Relaxed structures from a DFT study of acetic acid adsorbed on Si(111), with one CH3 on each top Si atom

They can include metastable forms and reference structures, such as a clean host or a free molecule. Learned potentials proposed many of the starting structures, and made any amorphous part.

A slab (C11H40O2Si54), relaxed in r2SCAN+rVV10 with the first 27 atoms held:
107
Lattice="11.531 0 0 -5.7655 9.9862 0 0 0 32" pbc="T T F"
H 1.919 1.111 5
H 5.762 1.111 5
H 9.606 1.111 5
H -0.003 4.44 5
H 3.841 4.44 5
H 7.684 4.44 5
H -1.925 7.769 5
H 1.919 7.769 5
H 5.762 7.769 5
Si 1.922 1.11 6.495
Si 5.766 1.11 6.495
Si 9.609 1.11 6.495
Si 0 4.438 6.495
Si 3.844 4.438 6.495
Si 7.687 4.438 6.495
Si -1.922 7.767 6.495
Si 1.922 7.767 6.495
Si 5.766 7.767 6.495
Si 0 0 7.28
Si 3.844 0 7.28
Si 7.687 0 7.28
Si -1.922 3.329 7.28
Si 1.922 3.329 7.28
Si 5.766 3.329 7.28
Si -3.844 6.657 7.28
Si 0 6.657 7.28
Si 3.844 6.657 7.28
Si -0.001 0.001 9.629
Si 3.844 0 9.629
Si 7.687 0.001 9.629
Si -1.922 3.329 9.628
Si 1.923 3.329 9.629
Si 5.766 3.329 9.629
Si -3.845 6.657 9.628
Si 0 6.658 9.629
Si 3.844 6.658 9.629
Si 0 2.22 10.413
Si 3.845 2.219 10.414
Si 7.688 2.219 10.415
Si -1.921 5.548 10.412
Si 1.922 5.548 10.415
Si 5.765 5.547 10.414
Si -3.844 8.877 10.412
Si 0.001 8.877 10.415
Si 3.843 8.877 10.415
Si -0.003 2.221 12.763
Si 3.849 2.22 12.764
Si 7.686 2.218 12.766
Si -1.923 5.548 12.761
Si 1.923 5.548 12.765
Si 5.765 5.547 12.764
Si -3.845 8.876 12.762
Si 0.001 8.879 12.764
Si 3.843 8.875 12.765
Si 1.923 1.112 13.542
Si -1.921 7.767 13.548
Si 5.767 1.108 13.564
Si 9.609 1.108 13.556
Si 0 4.44 13.553
Si 3.844 4.437 13.557
Si 7.688 4.437 13.554
Si 1.921 7.767 13.558
Si 5.765 7.765 13.555
C 1.936 1.102 15.451
C 5.785 1.114 15.465
C 9.62 1.109 15.462
C -0.002 4.444 15.46
C 3.845 4.433 15.463
C 7.694 4.446 15.461
C -1.922 7.768 15.454
C 1.921 7.767 15.464
C 5.765 7.759 15.46
H 2.597 0.312 15.812
H 10.222 0.284 15.848
H 0.928 0.926 15.835
H 10.037 2.041 15.849
H 2.299 2.051 15.85
H 6.192 2.052 15.847
H -1.014 4.324 15.849
H 0.402 5.381 15.848
H 8.098 5.386 15.842
H -1.336 6.933 15.843
H -2.94 7.678 15.839
H -1.491 8.691 15.846
H 6.401 0.302 15.855
H 4.787 0.991 15.888
H 8.61 1.002 15.861
H 0.608 3.628 15.852
H 4.443 3.607 15.853
H 8.304 3.631 15.854
H 2.831 4.326 15.853
H 6.683 4.33 15.857
H 4.259 5.363 15.856
H 2.52 6.942 15.854
H 6.37 6.939 15.851
H 4.753 7.645 15.851
H 0.907 7.663 15.855
H 2.335 8.698 15.854
H 6.174 8.689 15.858
H 1.817 0.103 17.886
O -1.707 9.923 18.235
O -3.836 9.218 18.297
H -2.617 6.938 18.461
C -2.508 9.063 18.505
C -2.198 7.723 19.093
H -1.123 7.602 19.184
H -2.67 7.634 20.072

A slab (C11H40O2Si54), relaxed in r2SCAN+rVV10 with the first 27 atoms held:
107
Lattice="11.531 0 0 -5.7655 9.9862 0 0 0 32" pbc="T T F"
H 1.919 1.111 5
H 5.762 1.111 5
H 9.606 1.111 5
H -0.003 4.44 5
H 3.841 4.44 5
H 7.684 4.44 5
H -1.925 7.769 5
H 1.919 7.769 5
H 5.762 7.769 5
Si 1.922 1.11 6.495
Si 5.766 1.11 6.495
Si 9.609 1.11 6.495
Si 0 4.438 6.495
Si 3.844 4.438 6.495
Si 7.687 4.438 6.495
Si -1.922 7.767 6.495
Si 1.922 7.767 6.495
Si 5.766 7.767 6.495
Si 0 0 7.28
Si 3.844 0 7.28
Si 7.687 0 7.28
Si -1.922 3.329 7.28
Si 1.922 3.329 7.28
Si 5.766 3.329 7.28
Si -3.844 6.657 7.28
Si 0 6.657 7.28
Si 3.844 6.657 7.28
Si 7.686 -0.001 9.629
Si 11.53 0 9.629
Si -1.923 3.328 9.629
Si 1.921 3.329 9.629
Si 5.765 3.327 9.629
Si -3.844 6.657 9.628
Si -0.001 6.658 9.628
Si 3.843 6.657 9.629
Si -1.922 9.985 9.628
Si 0 2.218 10.415
Si 3.843 2.218 10.412
Si 7.688 2.218 10.415
Si -1.921 5.547 10.414
Si 1.921 5.548 10.414
Si 5.766 5.546 10.412
Si -3.844 8.876 10.412
Si 0 8.876 10.416
Si 3.843 8.876 10.415
Si -0.002 2.217 12.765
Si 3.843 2.212 12.761
Si 7.688 2.217 12.766
Si -1.922 5.546 12.764
Si 1.917 5.55 12.763
Si 5.766 5.545 12.761
Si -3.844 8.873 12.761
Si 0.002 8.873 12.766
Si 3.841 8.874 12.765
Si 3.84 4.434 13.539
Si 5.765 7.764 13.55
Si 1.92 1.105 13.552
Si 5.766 1.107 13.556
Si 9.61 1.106 13.558
Si 0 4.436 13.557
Si 7.688 4.436 13.555
Si -1.922 7.765 13.554
Si 1.922 7.765 13.565
C 3.845 4.444 15.447
C 1.921 1.101 15.459
C 5.764 1.117 15.462
C 9.614 1.105 15.464
C 0.007 4.439 15.463
C 7.699 4.44 15.46
C -1.928 7.766 15.461
C 1.914 7.777 15.467
C 5.771 7.757 15.455
H 2.533 0.285 15.847
H 0.909 0.979 15.849
H 6.179 2.05 15.848
H 8.303 3.619 15.849
H 4.501 3.656 15.824
H 2.842 4.284 15.846
H 4.201 5.409 15.813
H 8.113 5.373 15.848
H 6.358 6.916 15.833
H -2.944 7.648 15.844
H 6.205 8.678 15.849
H 6.362 0.295 15.859
H 10.211 0.278 15.853
H 4.749 1.012 15.852
H 8.601 0.999 15.857
H 2.322 2.038 15.852
H 10.031 2.035 15.854
H 0.606 3.613 15.851
H -1.005 4.333 15.858
H 6.691 4.333 15.864
H 0.425 5.369 15.852
H -1.322 6.948 15.855
H 2.523 6.975 15.887
H 0.9 7.66 15.852
H 4.758 7.667 15.853
H -1.525 8.701 15.853
H 2.309 8.718 15.854
H 4.711 4.725 17.881
O 3.861 6.808 18.22
O 5.436 5.213 18.302
C 4.985 6.472 18.502
H 6.934 7.326 18.468
C 6.043 7.345 19.097
H 5.67 8.36 19.193
H 6.331 6.957 20.075

A slab (C11H40O2Si54), relaxed in r2SCAN+rVV10 with the first 27 atoms held:
107
Lattice="11.531 0 0 -5.7655 9.9862 0 0 0 32" pbc="T T F"
H 1.919 1.111 5
H 5.762 1.111 5
H 9.606 1.111 5
H -0.003 4.44 5
H 3.841 4.44 5
H 7.684 4.44 5
H -1.925 7.769 5
H 1.919 7.769 5
H 5.762 7.769 5
Si 1.922 1.11 6.495
Si 5.766 1.11 6.495
Si 9.609 1.11 6.495
Si 0 4.438 6.495
Si 3.844 4.438 6.495
Si 7.687 4.438 6.495
Si -1.922 7.767 6.495
Si 1.922 7.767 6.495
Si 5.766 7.767 6.495
Si 0 0 7.28
Si 3.844 0 7.28
Si 7.687 0 7.28
Si -1.922 3.329 7.28
Si 1.922 3.329 7.28
Si 5.766 3.329 7.28
Si -3.844 6.657 7.28
Si 0 6.657 7.28
Si 3.844 6.657 7.28
Si 0 0 9.629
Si 3.842 0 9.628
Si 7.687 0.001 9.629
Si -1.923 3.329 9.629
Si 1.92 3.329 9.628
Si 5.765 3.33 9.629
Si -3.845 6.658 9.629
Si -0.002 6.658 9.629
Si 3.843 6.658 9.629
Si -0.001 2.219 10.414
Si 3.843 2.219 10.412
Si 7.687 2.219 10.415
Si -1.923 5.548 10.415
Si 1.921 5.548 10.412
Si 5.766 5.548 10.415
Si -3.844 8.876 10.416
Si -0.001 8.877 10.412
Si 3.845 8.877 10.414
Si -0.001 2.218 12.764
Si 3.841 2.219 12.761
Si 7.687 2.22 12.765
Si -1.924 5.546 12.766
Si 1.92 5.547 12.761
Si 5.765 5.549 12.765
Si -3.847 8.874 12.766
Si -0.005 8.878 12.762
Si 3.848 8.877 12.764
Si 3.843 4.438 13.549
Si 1.922 7.77 13.541
Si 1.921 1.108 13.554
Si 5.764 1.111 13.552
Si 9.609 1.109 13.557
Si -0.001 4.436 13.556
Si 7.685 4.438 13.558
Si -1.923 7.766 13.556
Si 5.765 7.765 13.565
C 1.931 7.763 15.449
C 1.927 1.116 15.461
C 5.762 1.115 15.46
C 9.609 1.105 15.463
C -0.001 4.429 15.461
C 3.835 4.438 15.454
C 7.684 4.438 15.464
C -1.912 7.766 15.463
C 5.781 7.769 15.467
H 4.749 0.994 15.849
H 2.333 2.055 15.842
H 6.163 2.053 15.848
H 0.599 3.604 15.85
H 4.414 3.601 15.848
H 2.814 4.353 15.832
H -1.31 6.941 15.849
H 2.589 6.973 15.815
H 0.921 7.59 15.83
H -1.496 8.698 15.85
H 2.294 8.713 15.845
H 2.536 0.3 15.854
H 6.373 0.3 15.852
H 10.206 0.279 15.853
H 0.916 1.001 15.856
H 8.595 0.999 15.852
H 10.023 2.035 15.856
H 8.281 3.612 15.855
H -1.014 4.318 15.851
H 6.67 4.336 15.855
H 0.412 5.355 15.862
H 4.266 5.359 15.851
H 8.099 5.368 15.855
H 6.4 6.958 15.855
H 4.783 7.641 15.888
H -2.922 7.659 15.861
H 6.185 8.707 15.851
H 1.765 6.87 17.906
O 3.989 6.529 18.235
O 1.813 5.99 18.311
H 2.865 3.621 18.432
C 3.126 5.731 18.505
C 3.336 4.365 19.076
H 4.398 4.165 19.169
H 2.853 4.297 20.052

A slab (C11H40O2Si54), relaxed in r2SCAN+rVV10 with the first 27 atoms held:
107
Lattice="11.531 0 0 -5.7655 9.9862 0 0 0 32" pbc="T T F"
H 1.919 1.111 5
H 5.762 1.111 5
H 9.606 1.111 5
H -0.003 4.44 5
H 3.841 4.44 5
H 7.684 4.44 5
H -1.925 7.769 5
H 1.919 7.769 5
H 5.762 7.769 5
Si 1.922 1.11 6.495
Si 5.766 1.11 6.495
Si 9.609 1.11 6.495
Si 0 4.438 6.495
Si 3.844 4.438 6.495
Si 7.687 4.438 6.495
Si -1.922 7.767 6.495
Si 1.922 7.767 6.495
Si 5.766 7.767 6.495
Si 0 0 7.28
Si 3.844 0 7.28
Si 7.687 0 7.28
Si -1.922 3.329 7.28
Si 1.922 3.329 7.28
Si 5.766 3.329 7.28
Si -3.844 6.657 7.28
Si 0 6.657 7.28
Si 3.844 6.657 7.28
Si 0 0.001 9.629
Si 3.842 0 9.629
Si 7.687 0 9.629
Si -1.922 3.329 9.629
Si 1.921 3.329 9.628
Si 5.766 3.329 9.629
Si -3.844 6.658 9.629
Si -0.001 6.657 9.628
Si 3.844 6.658 9.629
Si 0.001 2.219 10.415
Si 3.844 2.22 10.413
Si 7.688 2.219 10.414
Si -1.922 5.547 10.414
Si 1.922 5.548 10.412
Si 5.766 5.548 10.415
Si -3.844 8.877 10.415
Si -0.001 8.876 10.412
Si 3.844 8.877 10.414
Si -0.002 2.217 12.765
Si 3.84 2.221 12.763
Si 7.692 2.219 12.764
Si -1.923 5.546 12.764
Si 1.92 5.547 12.761
Si 5.766 5.548 12.765
Si -3.845 8.875 12.765
Si -0.002 8.875 12.761
Si 3.844 8.878 12.764
Si 5.766 1.112 13.542
Si 1.922 7.767 13.548
Si 1.921 1.108 13.555
Si 9.61 1.108 13.564
Si 0 4.437 13.554
Si 3.843 4.44 13.553
Si 7.688 4.437 13.557
Si -1.922 7.765 13.555
Si 5.764 7.766 13.557
C 1.932 1.109 15.462
C 5.778 1.1 15.45
C 9.627 1.113 15.466
C 0.005 4.446 15.461
C 3.842 4.442 15.46
C 7.688 4.432 15.463
C -1.922 7.759 15.46
C 1.921 7.768 15.454
C 5.765 7.767 15.464
H 2.532 0.283 15.848
H 6.437 0.309 15.811
H 4.769 0.926 15.833
H 2.349 2.04 15.849
H 10.036 2.051 15.848
H 2.829 4.324 15.849
H 0.409 5.385 15.842
H 4.246 5.379 15.848
H 2.508 6.933 15.842
H 0.903 7.676 15.839
H 2.35 8.691 15.847
H 10.243 0.3 15.854
H 0.921 1.003 15.86
H 8.63 0.991 15.888
H 6.142 2.048 15.851
H 0.616 3.631 15.854
H 4.451 3.626 15.852
H 8.286 3.606 15.853
H -1.005 4.328 15.856
H 6.674 4.326 15.853
H 8.102 5.363 15.856
H -1.318 6.939 15.851
H 6.364 6.942 15.854
H -2.935 7.646 15.851
H 4.751 7.663 15.855
H -1.512 8.689 15.857
H 6.179 8.698 15.854
H 5.645 0.091 17.872
O 2.121 9.941 18.229
O 0 9.214 18.299
H 1.322 6.953 18.437
C 1.329 9.076 18.51
C 1.654 7.745 19.11
H 2.724 7.67 19.276
H 1.114 7.618 20.049

A slab (C9H36Si54), relaxed in r2SCAN+rVV10 with the first 27 atoms held:
99
Lattice="11.531 0 0 -5.7655 9.9862 0 0 0 28" pbc="T T F"
H 1.919 1.111 5
H 5.762 1.111 5
H 9.606 1.111 5
H -0.003 4.44 5
H 3.841 4.44 5
H 7.684 4.44 5
H -1.925 7.769 5
H 1.919 7.769 5
H 5.762 7.769 5
Si 1.922 1.11 6.495
Si 5.766 1.11 6.495
Si 9.609 1.11 6.495
Si 0 4.438 6.495
Si 3.844 4.438 6.495
Si 7.687 4.438 6.495
Si -1.922 7.767 6.495
Si 1.922 7.767 6.495
Si 5.766 7.767 6.495
Si 0 0 7.28
Si 3.844 0 7.28
Si 7.687 0 7.28
Si -1.922 3.329 7.28
Si 1.922 3.329 7.28
Si 5.766 3.329 7.28
Si -3.844 6.657 7.28
Si 0 6.657 7.28
Si 3.844 6.657 7.28
Si -0.001 0 9.629
Si 3.843 0 9.629
Si 7.686 0 9.629
Si -1.923 3.329 9.629
Si 1.921 3.329 9.629
Si 5.765 3.329 9.628
Si -0.001 6.658 9.629
Si 3.843 6.657 9.629
Si 7.686 6.657 9.628
Si -0.001 2.219 10.414
Si 3.844 2.219 10.414
Si 7.687 2.219 10.415
Si -1.922 5.548 10.414
Si 1.921 5.548 10.414
Si 5.765 5.548 10.414
Si -3.845 8.876 10.414
Si -0.001 8.877 10.414
Si 3.843 8.876 10.414
Si -0.002 2.218 12.763
Si 3.842 2.219 12.763
Si 7.685 2.218 12.765
Si -1.924 5.546 12.764
Si 1.92 5.547 12.764
Si 5.764 5.547 12.764
Si -3.845 8.876 12.763
Si -0.002 8.875 12.764
Si 3.842 8.875 12.764
Si 1.921 1.109 13.552
Si 5.763 1.108 13.555
Si 9.608 1.108 13.554
Si -0.001 4.437 13.554
Si 3.842 4.438 13.555
Si 7.686 4.437 13.555
Si -1.923 7.765 13.555
Si 1.921 7.766 13.555
Si 5.765 7.766 13.555
C 1.922 1.107 15.458
C 5.764 1.111 15.462
C 9.607 1.109 15.461
C -0.001 4.436 15.46
C 3.843 4.44 15.461
C 7.688 4.439 15.461
C -1.921 7.764 15.461
C 1.922 7.767 15.461
C 5.768 7.768 15.462
H 2.526 0.285 15.847
H 0.909 0.995 15.848
H 2.332 2.04 15.848
H 4.258 5.372 15.849
H 6.18 8.701 15.85
H 6.367 0.29 15.854
H 10.204 0.283 15.853
H 4.75 1 15.853
H 8.593 1.006 15.85
H 6.173 2.045 15.851
H 10.025 2.039 15.851
H 0.604 3.616 15.85
H 4.443 3.617 15.853
H 8.296 3.621 15.852
H -1.014 4.321 15.851
H 2.83 4.334 15.853
H 6.676 4.32 15.853
H 0.407 5.37 15.852
H 8.092 5.374 15.851
H -1.32 6.94 15.85
H 2.529 6.948 15.852
H 6.371 6.946 15.851
H -2.934 7.655 15.853
H 0.91 7.652 15.854
H 4.756 7.658 15.854
H -1.508 8.695 15.853
H 2.329 8.701 15.851
